Relaxed structures: P63/mcm Hf5Ge3(10-10) on F-43m YNiSb(110)

2 cells of Hf5Ge3(10-10) on 3 of YNiSb(110), with [1-210] along [1-1-2]; the film is strained by −0.6% and −2.5% in the plane and +1.3% along its normal. The learned potential PET-MAD placed the film on the substrate, for up to three pairs of terminations. DFT then relaxed up to 6 Å on each side of the interface, with the rest of the substrate held and the rest of the film rigid, and the same atoms of each slab alone.

The interface (24 Ge, 40 Hf, 30 Ni, 30 Sb and 30 Y atoms), relaxed in r2SCAN+rVV10:
154
Lattice="4.4633 6.312 0 -8.9265 6.312 0 0 0 48" pbc="T T F"
Sb -6.695 6.377 6.732
Sb -2.231 6.377 6.732
Sb 2.232 6.377 6.732
Y -2.234 3.201 6.792
Y 2.229 3.201 6.792
Y -2.234 9.513 6.792
Ni -0.003 1.512 6.983
Ni -4.467 7.824 6.983
Ni -0.003 7.824 6.983
Sb -4.465 3.168 9.018
Sb -0.002 3.168 9.018
Ni -2.232 4.711 9.035
Ni 2.231 4.711 9.035
Y -4.463 6.306 9.041
Y 0.001 6.306 9.041
Sb -4.465 9.48 9.018
Ni -2.232 11.023 9.035
Y -4.463 12.618 9.041
Ni 0 1.578 11.268
Y -2.232 3.156 11.268
Y 2.232 3.156 11.268
Sb -6.695 6.312 11.268
Sb -2.232 6.312 11.268
Sb 2.232 6.312 11.268
Ni -4.463 7.89 11.268
Ni 0 7.89 11.268
Y -2.232 9.468 11.268
Y 0 0 13.499
Sb -4.463 3.156 13.499
Sb 0 3.156 13.499
Ni -6.695 4.734 13.499
Ni -2.232 4.734 13.499
Ni 2.232 4.734 13.499
Y -4.463 6.312 13.499
Y 0 6.312 13.499
Sb -4.463 9.468 13.499
Ni 0 1.578 15.731
Y -2.232 3.156 15.731
Y 2.232 3.156 15.731
Sb -6.695 6.312 15.731
Sb -2.232 6.312 15.731
Sb 2.232 6.312 15.731
Ni -4.463 7.89 15.731
Ni 0 7.89 15.731
Y -2.232 9.468 15.731
Y 0 0 17.962
Sb -4.463 3.156 17.962
Sb 0 3.156 17.962
Ni -6.695 4.734 17.962
Ni -2.232 4.734 17.962
Ni 2.232 4.734 17.962
Y -4.463 6.312 17.962
Y 0 6.312 17.962
Sb -4.463 9.468 17.962
Ni 0 1.578 20.194
Y -2.232 3.156 20.194
Y 2.232 3.156 20.194
Sb -6.695 6.312 20.194
Sb -2.232 6.312 20.194
Sb 2.232 6.312 20.194
Ni -4.463 7.89 20.194
Ni 0 7.89 20.194
Y -2.232 9.468 20.194
Sb -0.001 3.145 22.413
Sb -4.451 3.161 22.407
Ni -6.692 4.736 22.424
Ni -2.231 4.735 22.427
Ni 2.236 4.729 22.42
Y -8.918 6.308 22.438
Y -4.474 6.313 22.417
Y 0.003 6.306 22.413
Sb -4.467 9.465 22.422
Y -2.188 3.155 24.646
Y 2.181 3.155 24.645
Sb -2.269 6.32 24.643
Ni -4.459 7.91 24.607
Ni 0.01 7.902 24.554
Y -2.201 9.497 24.64
Ni 0.003 1.564 24.686
Sb -6.678 6.328 24.703
Sb 2.24 6.303 24.654
Sb -4.462 9.562 26.704
Sb -4.404 3.264 26.775
Y -0.042 6.465 26.779
Sb -0.002 3.14 26.97
Ni 2.136 4.751 26.997
Y -4.453 6.512 26.995
Y -4.465 12.601 26.976
Ni -2.245 4.765 27.051
Ni -6.566 4.694 27.184
Hf -6.334 9.339 29.025
Hf -2.713 9.285 29.063
Hf -2.275 2.951 29.185
Hf -1.86 5.992 29.279
Hf 1.798 6.076 29.26
Hf -4.516 4.47 29.538
Hf -6.744 6.092 29.623
Hf -0.039 1.488 29.755
Ge -4.301 7.273 29.952
Ge -0.241 8.028 29.953
Ge -4.7 11.268 30.037
Ge 0.114 4.144 30.166
Ge -2.538 4.881 31.621
Ge 2.437 7.272 31.625
Ge -6.957 8.106 31.595
Ge -2.005 10.389 31.581
Hf 2.2 4.51 31.98
Hf -2.268 7.66 31.964
Hf -4.488 9.239 31.97
Hf -0.047 6.101 32.051
Hf -3.974 2.896 32.544
Hf -5.032 6.102 32.523
Hf -0.59 2.936 32.617
Hf -8.407 6.083 32.557
Ge 0.585 4.605 34.297
Hf -2.257 5.319 34.297
Hf 2.184 6.867 34.297
Ge -0.658 7.581 34.297
Ge -3.878 7.761 34.297
Hf -6.721 8.475 34.297
Hf -2.279 10.023 34.297
Ge -5.121 10.737 34.297
Hf -3.947 2.929 36.053
Hf -0.589 2.945 36.053
Hf -8.41 6.085 36.053
Hf -5.052 6.1 36.053
Hf 2.193 4.516 36.602
Hf -0.036 6.093 36.599
Hf -2.27 7.672 36.602
Hf -4.5 9.249 36.599
Ge -2.514 4.956 37.006
Ge 2.441 7.229 37.008
Ge -6.977 8.112 37.006
Ge -2.022 10.385 37.008
Ge 0.211 4.077 38.524
Ge -4.252 7.233 38.524
Ge -0.286 8.105 38.525
Ge -4.749 11.261 38.525
Hf -0.036 1.36 38.943
Hf -2.268 2.935 38.943
Hf -4.499 4.516 38.943
Hf -6.732 6.091 38.943
Hf -1.722 6.086 39.545
Hf 1.642 6.097 39.539
Hf -6.185 9.242 39.545
Hf -2.821 9.253 39.539
Hf -0.07 3.675 41.157
Hf -4.533 6.831 41.157
Hf -0.006 8.502 41.159
Hf -4.469 11.658 41.159
Ge -1.663 1.421 41.276
Ge -2.873 4.44 41.282
Ge -6.126 4.577 41.276
Ge -7.336 7.596 41.282

The strained slab of P63/mcm Hf5Ge3(10-10) alone (24 Ge and 40 Hf atoms), relaxed in r2SCAN+rVV10:
64
Lattice="4.4633 6.312 0 -8.9265 6.312 0 0 0 25.6" pbc="T T F"
Hf -1.786 5.969 6.813
Hf 1.743 6.228 6.815
Hf -6.249 9.125 6.813
Hf -2.72 9.383 6.815
Hf -0.021 1.365 7.277
Hf -2.253 2.943 7.278
Hf -4.485 4.52 7.278
Hf -6.716 6.099 7.278
Ge 0.239 4.098 7.355
Ge -4.224 7.254 7.355
Ge -0.281 8.098 7.353
Ge -4.744 11.254 7.353
Ge -2.512 4.944 9.215
Ge 2.469 7.253 9.216
Ge -6.975 8.1 9.215
Ge -1.994 10.41 9.216
Hf 2.211 4.521 9.496
Hf -0.021 6.099 9.495
Hf -2.253 7.677 9.496
Hf -4.484 9.255 9.495
Hf -3.958 2.897 10.076
Hf -0.547 2.988 10.077
Hf -8.422 6.053 10.076
Hf -5.01 6.144 10.077
Ge 0.601 4.611 11.847
Hf -2.241 5.325 11.847
Hf 2.2 6.873 11.847
Ge -0.642 7.587 11.847
Ge -3.862 7.767 11.847
Hf -6.705 8.481 11.847
Hf -2.263 10.029 11.847
Ge -5.105 10.743 11.847
Hf -3.931 2.935 13.603
Hf -0.573 2.951 13.603
Hf -8.395 6.091 13.603
Hf -5.036 6.107 13.603
Hf -0.02 6.1 14.149
Hf -4.484 9.256 14.149
Hf 2.209 4.522 14.152
Hf -2.254 7.678 14.152
Ge -2.498 4.962 14.557
Ge 2.457 7.235 14.558
Ge -6.961 8.118 14.557
Ge -2.006 10.391 14.558
Ge 0.227 4.083 16.075
Ge -4.236 7.239 16.075
Ge -0.27 8.111 16.075
Ge -4.733 11.267 16.075
Hf -0.02 1.366 16.493
Hf -2.252 2.941 16.493
Hf -4.483 4.522 16.493
Hf -6.716 6.097 16.493
Hf -1.706 6.093 17.096
Hf 1.658 6.103 17.09
Hf -6.169 9.248 17.096
Hf -2.805 9.259 17.09
Hf -0.054 3.681 18.707
Hf -4.517 6.837 18.707
Hf 0.01 8.508 18.709
Hf -4.453 11.664 18.709
Ge -1.647 1.427 18.827
Ge -2.857 4.446 18.832
Ge -6.11 4.583 18.827
Ge -7.32 7.602 18.832

The interface (24 Ge, 40 Hf, 30 Ni, 30 Sb and 30 Y atoms), relaxed in r2SCAN+rVV10:
154
Lattice="4.4633 6.312 0 -8.9265 6.312 0 0 0 48" pbc="T T F"
Y -2.234 3.201 6.711
Y 2.229 3.201 6.711
Sb -6.695 6.377 6.65
Sb -2.231 6.377 6.65
Sb 2.232 6.377 6.65
Y -2.234 9.513 6.711
Ni -0.003 1.512 6.902
Ni -4.467 7.824 6.902
Ni -0.003 7.824 6.902
Sb -4.465 3.168 8.937
Sb -0.002 3.168 8.937
Sb -4.465 9.48 8.937
Ni -2.232 4.711 8.953
Ni 2.231 4.711 8.953
Y -4.463 6.306 8.96
Y 0.001 6.306 8.96
Ni -2.232 11.023 8.953
Y -4.463 12.618 8.96
Ni 0 1.578 11.186
Y -2.232 3.156 11.186
Y 2.232 3.156 11.186
Sb -6.695 6.312 11.186
Sb -2.232 6.312 11.186
Sb 2.232 6.312 11.186
Ni -4.463 7.89 11.186
Ni 0 7.89 11.186
Y -2.232 9.468 11.186
Y 0 0 13.418
Sb -4.463 3.156 13.418
Sb 0 3.156 13.418
Ni -6.695 4.734 13.418
Ni -2.232 4.734 13.418
Ni 2.232 4.734 13.418
Y -4.463 6.312 13.418
Y 0 6.312 13.418
Sb -4.463 9.468 13.418
Ni 0 1.578 15.649
Y -2.232 3.156 15.649
Y 2.232 3.156 15.649
Sb -6.695 6.312 15.649
Sb -2.232 6.312 15.649
Sb 2.232 6.312 15.649
Ni -4.463 7.89 15.649
Ni 0 7.89 15.649
Y -2.232 9.468 15.649
Y 0 0 17.881
Sb -4.463 3.156 17.881
Sb 0 3.156 17.881
Ni -6.695 4.734 17.881
Ni -2.232 4.734 17.881
Ni 2.232 4.734 17.881
Y -4.463 6.312 17.881
Y 0 6.312 17.881
Sb -4.463 9.468 17.881
Ni 0 1.578 20.113
Y -2.232 3.156 20.113
Y 2.232 3.156 20.113
Sb -6.695 6.312 20.113
Sb -2.232 6.312 20.113
Sb 2.232 6.312 20.113
Ni -4.463 7.89 20.113
Ni 0 7.89 20.113
Y -2.232 9.468 20.113
Sb -0.002 3.155 22.338
Ni 2.228 4.736 22.341
Y -4.44 6.315 22.325
Y -0.006 6.316 22.348
Y 4.457 6.303 22.305
Ni -2.22 11.034 22.322
Ni -2.224 4.734 22.361
Sb -4.429 9.469 22.353
Sb -0.019 9.473 22.364
Sb -6.692 6.376 24.431
Ni -0.017 1.558 24.521
Ni -4.402 7.901 24.548
Y -6.674 9.453 24.547
Y -2.215 3.163 24.567
Sb -2.238 6.341 24.61
Sb 2.247 6.295 24.554
Ni -0.02 7.905 24.559
Y -2.239 9.571 24.695
Y -4.593 6.176 26.732
Y 0.048 6.288 26.736
Y -4.375 12.468 26.708
Sb 0.022 2.979 26.819
Ni 2.186 4.529 26.881
Sb -4.503 9.358 26.891
Sb 0.079 9.381 26.865
Ni -2.151 4.64 27.032
Ni -2.218 10.611 27.663
Ge 2.446 5.88 28.842
Ge -6.837 6.522 28.84
Ge -2.45 3.459 29.049
Ge -1.98 8.787 29.074
Hf -6.672 9.335 29.098
Hf -2.25 6.163 29.341
Hf 0.012 4.617 29.352
Hf -4.465 7.779 29.479
Hf -0.431 1.512 29.679
Hf 0.511 7.728 29.821
Hf -3.932 10.874 29.848
Hf -5.014 4.623 29.878
Ge 0.671 3.11 31.592
Hf 2.283 5.457 31.61
Ge -0.626 6.088 31.645
Hf -6.755 6.884 31.616
Ge -5.17 9.261 31.643
Hf -2.266 3.761 31.683
Ge -3.832 6.25 31.678
Hf -2.227 8.609 31.71
Hf -0.545 1.464 33.38
Hf -5.019 4.609 33.423
Hf 0.537 7.749 33.4
Hf -3.937 10.896 33.41
Hf -0.008 4.599 33.958
Hf -2.24 6.177 33.958
Hf -4.472 7.755 33.958
Hf -6.703 9.333 33.958
Ge -2.487 3.461 34.347
Ge 2.47 5.738 34.347
Ge -6.95 6.617 34.347
Ge -1.993 8.894 34.347
Ge 0.238 2.582 35.887
Ge -4.225 5.738 35.887
Ge -0.256 6.617 35.887
Ge -4.719 9.773 35.887
Hf 2.223 7.755 36.276
Hf -0.009 9.333 36.276
Hf -2.24 10.911 36.276
Hf -4.472 12.489 36.276
Hf -1.696 4.582 36.82
Hf 1.677 4.616 36.821
Hf -6.159 7.738 36.82
Hf -2.786 7.772 36.821
Hf 0.044 2.311 38.581
Ge -2.859 2.937 38.602
Hf -4.42 5.467 38.581
Ge -7.322 6.093 38.602
Ge 2.84 6.258 38.604
Hf -0.063 6.887 38.582
Ge -1.624 9.414 38.604
Hf -4.527 10.043 38.582
Hf -1.703 4.573 40.44
Hf -6.166 7.729 40.44
Hf 1.684 4.63 40.45
Hf -2.779 7.786 40.45
Hf 2.22 7.753 40.911
Hf -0.007 9.337 40.917
Hf -2.243 10.909 40.911
Hf -4.47 12.493 40.917
Ge 0.232 2.58 41.355
Ge -4.231 5.736 41.355
Ge -0.256 6.626 41.358
Ge -4.719 9.781 41.358

The strained slab of P63/mcm Hf5Ge3(10-10) alone (24 Ge and 40 Hf atoms), relaxed in r2SCAN+rVV10:
64
Lattice="4.4633 6.312 0 -8.9265 6.312 0 0 0 25.6" pbc="T T F"
Ge -2.454 3.485 6.572
Ge 2.477 5.727 6.572
Ge -6.916 6.643 6.572
Ge -1.984 8.88 6.57
Hf 0.012 4.604 7.021
Hf -2.22 6.182 7.023
Hf -4.45 7.763 7.023
Hf -6.682 9.341 7.022
Hf -0.545 1.453 7.525
Hf -5.007 4.606 7.531
Hf 0.568 7.758 7.524
Hf -3.893 10.916 7.527
Ge 0.633 3.116 9.316
Hf -2.266 3.751 9.337
Hf 2.289 5.459 9.337
Ge -0.608 6.094 9.315
Ge -3.829 6.275 9.316
Hf -6.728 6.908 9.337
Hf -2.171 8.619 9.336
Ge -5.071 9.253 9.316
Hf -0.529 1.471 11.104
Hf -4.996 4.628 11.096
Hf 0.558 7.743 11.096
Hf -3.91 10.897 11.106
Hf 0.012 4.606 11.64
Hf -2.219 6.184 11.64
Hf -4.451 7.763 11.64
Hf -6.682 9.341 11.64
Ge -2.466 3.468 12.03
Ge 2.491 5.745 12.03
Ge -6.929 6.624 12.03
Ge -1.972 8.901 12.03
Ge 0.26 2.589 13.569
Ge -4.204 5.745 13.569
Ge -0.235 6.624 13.569
Ge -4.698 9.78 13.569
Hf 2.244 7.763 13.959
Hf 0.013 9.341 13.959
Hf -2.219 10.918 13.959
Hf -4.451 12.496 13.959
Hf -1.675 4.59 14.503
Hf 1.698 4.624 14.503
Hf -6.138 7.746 14.503
Hf -2.765 7.78 14.503
Hf 0.065 2.318 16.263
Ge -2.838 2.944 16.285
Hf -4.399 5.474 16.263
Ge -7.301 6.1 16.285
Ge 2.861 6.265 16.287
Hf -0.042 6.894 16.265
Ge -1.603 9.421 16.287
Hf -4.506 10.05 16.265
Hf -1.682 4.58 18.123
Hf 1.705 4.637 18.133
Hf -6.145 7.736 18.123
Hf -2.758 7.793 18.133
Hf 2.241 7.761 18.594
Hf 0.014 9.344 18.6
Hf -2.222 10.917 18.594
Hf -4.449 12.5 18.6
Ge 0.253 2.587 19.038
Ge -4.21 5.743 19.038
Ge -0.235 6.633 19.041
Ge -4.698 9.789 19.041

The interface (24 Ge, 40 Hf, 30 Ni, 30 Sb and 30 Y atoms), relaxed in r2SCAN+rVV10:
154
Lattice="4.4633 6.312 0 -8.9265 6.312 0 0 0 48" pbc="T T F"
Y -2.234 3.201 6.844
Y 2.229 3.201 6.844
Sb -6.695 6.377 6.783
Sb -2.231 6.377 6.783
Sb 2.232 6.377 6.783
Y -2.234 9.513 6.844
Ni -0.003 1.512 7.035
Ni -4.467 7.824 7.035
Ni -0.003 7.824 7.035
Sb -4.465 3.168 9.07
Sb -0.002 3.168 9.07
Ni -2.232 4.711 9.086
Ni 2.231 4.711 9.086
Y -4.463 6.306 9.093
Y 0.001 6.306 9.093
Sb -4.465 9.48 9.07
Ni -2.232 11.023 9.086
Y -4.463 12.618 9.093
Ni 0 1.578 11.319
Y -2.232 3.156 11.319
Y 2.232 3.156 11.319
Sb -6.695 6.312 11.319
Sb -2.232 6.312 11.319
Sb 2.232 6.312 11.319
Ni -4.463 7.89 11.319
Ni 0 7.89 11.319
Y -2.232 9.468 11.319
Y 0 0 13.551
Sb -4.463 3.156 13.551
Sb 0 3.156 13.551
Ni -6.695 4.734 13.551
Ni -2.232 4.734 13.551
Ni 2.232 4.734 13.551
Y -4.463 6.312 13.551
Y 0 6.312 13.551
Sb -4.463 9.468 13.551
Ni 0 1.578 15.782
Y -2.232 3.156 15.782
Y 2.232 3.156 15.782
Sb -6.695 6.312 15.782
Sb -2.232 6.312 15.782
Sb 2.232 6.312 15.782
Ni -4.463 7.89 15.782
Ni 0 7.89 15.782
Y -2.232 9.468 15.782
Y 0 0 18.014
Sb -4.463 3.156 18.014
Sb 0 3.156 18.014
Ni -6.695 4.734 18.014
Ni -2.232 4.734 18.014
Ni 2.232 4.734 18.014
Y -4.463 6.312 18.014
Y 0 6.312 18.014
Sb -4.463 9.468 18.014
Ni 0 1.578 20.246
Y -2.232 3.156 20.246
Y 2.232 3.156 20.246
Sb -6.695 6.312 20.246
Sb -2.232 6.312 20.246
Sb 2.232 6.312 20.246
Ni -4.463 7.89 20.246
Ni 0 7.89 20.246
Y -2.232 9.468 20.246
Ni 2.232 4.737 22.428
Y 4.458 6.31 22.431
Sb -0.024 3.154 22.473
Ni -2.237 4.719 22.507
Y -4.439 6.311 22.492
Y -0.014 6.301 22.474
Sb -4.405 9.468 22.476
Sb -0.021 9.457 22.498
Ni -2.22 11.034 22.466
Sb 2.268 6.312 24.629
Sb -6.758 6.351 24.595
Y -6.656 9.458 24.598
Ni -0.021 1.592 24.688
Ni -4.406 7.922 24.709
Ni 0.006 7.866 24.681
Y -2.273 3.174 24.755
Sb -2.2 6.333 24.816
Y -2.19 9.548 24.867
Ni 2.305 4.693 26.744
Sb 0.048 3.169 26.799
Y -4.69 6.185 26.785
Y 0.225 6.319 26.985
Sb 0.018 9.314 26.987
Sb -4.474 9.439 26.968
Y -4.482 12.584 26.987
Ni -2.188 4.746 27.282
Ni -2.233 9.803 28.18
Hf -2.273 2.588 29.146
Ge 0.623 1.834 29.198
Hf 2.205 4.275 29.212
Hf -2.199 7.459 29.243
Ge -5.222 7.956 29.172
Ge -0.762 4.986 29.307
Ge -3.728 5.116 29.269
Hf -6.77 5.689 29.361
Hf 3.846 6.58 30.943
Hf -0.573 9.738 30.882
Hf -3.948 9.754 30.855
Hf 0.526 6.579 30.975
Hf -0.042 3.418 31.43
Hf -4.482 6.608 31.495
Hf -6.715 8.184 31.496
Hf -2.265 5.018 31.585
Ge -2.503 2.297 31.896
Ge 2.429 4.568 31.932
Ge -2.001 7.732 31.935
Ge -6.984 5.451 31.986
Ge 0.219 1.411 33.427
Ge -4.278 4.576 33.436
Ge -0.255 5.437 33.446
Ge -4.74 8.611 33.427
Hf 2.2 6.596 33.86
Hf -0.022 8.17 33.852
Hf -2.269 9.735 33.857
Hf -4.51 11.317 33.86
Hf -1.712 3.424 34.399
Hf 1.646 3.44 34.399
Hf -6.175 6.58 34.399
Hf -2.817 6.596 34.399
Hf -0.044 1.05 36.154
Hf -4.507 4.206 36.154
Ge 2.82 5.1 36.154
Hf -0.022 5.814 36.154
Ge 1.577 8.076 36.154
Ge -1.643 8.256 36.154
Hf -4.486 8.97 36.154
Ge -2.886 11.232 36.154
Hf -1.733 3.402 37.913
Hf 1.66 3.465 37.913
Hf -6.196 6.558 37.913
Hf -2.803 6.621 37.913
Hf 2.197 6.589 38.508
Hf -0.034 8.168 38.506
Hf -2.267 9.745 38.508
Hf -4.497 11.324 38.506
Ge 0.224 1.437 38.798
Ge -4.239 4.593 38.798
Ge -0.298 5.432 38.798
Ge -4.761 8.588 38.798
Ge -2.525 2.278 40.566
Ge 2.456 4.587 40.559
Ge -6.988 5.434 40.566
Ge -2.007 7.743 40.559
Hf -0.033 3.433 40.772
Hf -2.267 5.01 40.772
Hf -4.497 6.589 40.772
Hf -6.73 8.166 40.772
Hf -0.507 0.4 41.228
Hf -4.97 3.556 41.228
Hf 0.434 6.467 41.231
Hf -4.029 9.623 41.231

The strained slab of P63/mcm Hf5Ge3(10-10) alone (24 Ge and 40 Hf atoms), relaxed in r2SCAN+rVV10:
64
Lattice="4.4633 6.312 0 -8.9265 6.312 0 0 0 25.6" pbc="T T F"
Ge 0.606 1.924 6.748
Ge -0.642 4.891 6.745
Ge -3.857 5.08 6.748
Ge -5.105 8.047 6.745
Hf -2.246 2.624 6.926
Hf 2.21 4.191 6.926
Hf -6.709 5.78 6.926
Hf -2.254 7.347 6.926
Hf 0.537 6.56 8.508
Hf 3.889 6.566 8.508
Hf -3.926 9.716 8.508
Hf -0.574 9.722 8.509
Hf -0.018 3.407 9.09
Hf -2.25 4.985 9.09
Hf -4.482 6.563 9.09
Hf -6.713 8.141 9.09
Ge -2.5 2.264 9.548
Ge 2.464 4.55 9.549
Ge -6.964 5.42 9.548
Ge -1.999 7.706 9.549
Ge 0.228 1.388 11.029
Ge -4.235 4.544 11.029
Ge -0.264 5.426 11.029
Ge -4.727 8.582 11.029
Hf 2.213 6.564 11.461
Hf -0.018 8.141 11.461
Hf -2.25 9.72 11.461
Hf -4.481 11.297 11.461
Hf -1.697 3.4 11.998
Hf 1.661 3.415 11.998
Hf -6.161 6.556 11.998
Hf -2.802 6.571 11.998
Hf -0.029 1.025 13.754
Hf -4.492 4.181 13.754
Ge 2.835 5.076 13.754
Hf -0.007 5.789 13.754
Ge 1.592 8.051 13.754
Ge -1.628 8.232 13.754
Hf -4.471 8.945 13.754
Ge -2.872 11.207 13.754
Hf -1.718 3.377 15.513
Hf 1.675 3.44 15.512
Hf -6.182 6.533 15.513
Hf -2.788 6.596 15.512
Hf 2.212 6.564 16.108
Hf -0.019 8.144 16.106
Hf -2.252 9.72 16.108
Hf -4.483 11.3 16.106
Ge 0.239 1.412 16.398
Ge -4.224 4.568 16.398
Ge -0.283 5.407 16.398
Ge -4.746 8.563 16.398
Ge -2.51 2.253 18.166
Ge 2.471 4.562 18.159
Ge -6.973 5.409 18.166
Ge -1.992 7.718 18.159
Hf -0.018 3.408 18.371
Hf -2.252 4.985 18.372
Hf -4.482 6.564 18.371
Hf -6.716 8.141 18.372
Hf -0.492 0.375 18.828
Hf -4.955 3.531 18.828
Hf 0.449 6.442 18.831
Hf -4.014 9.598 18.831
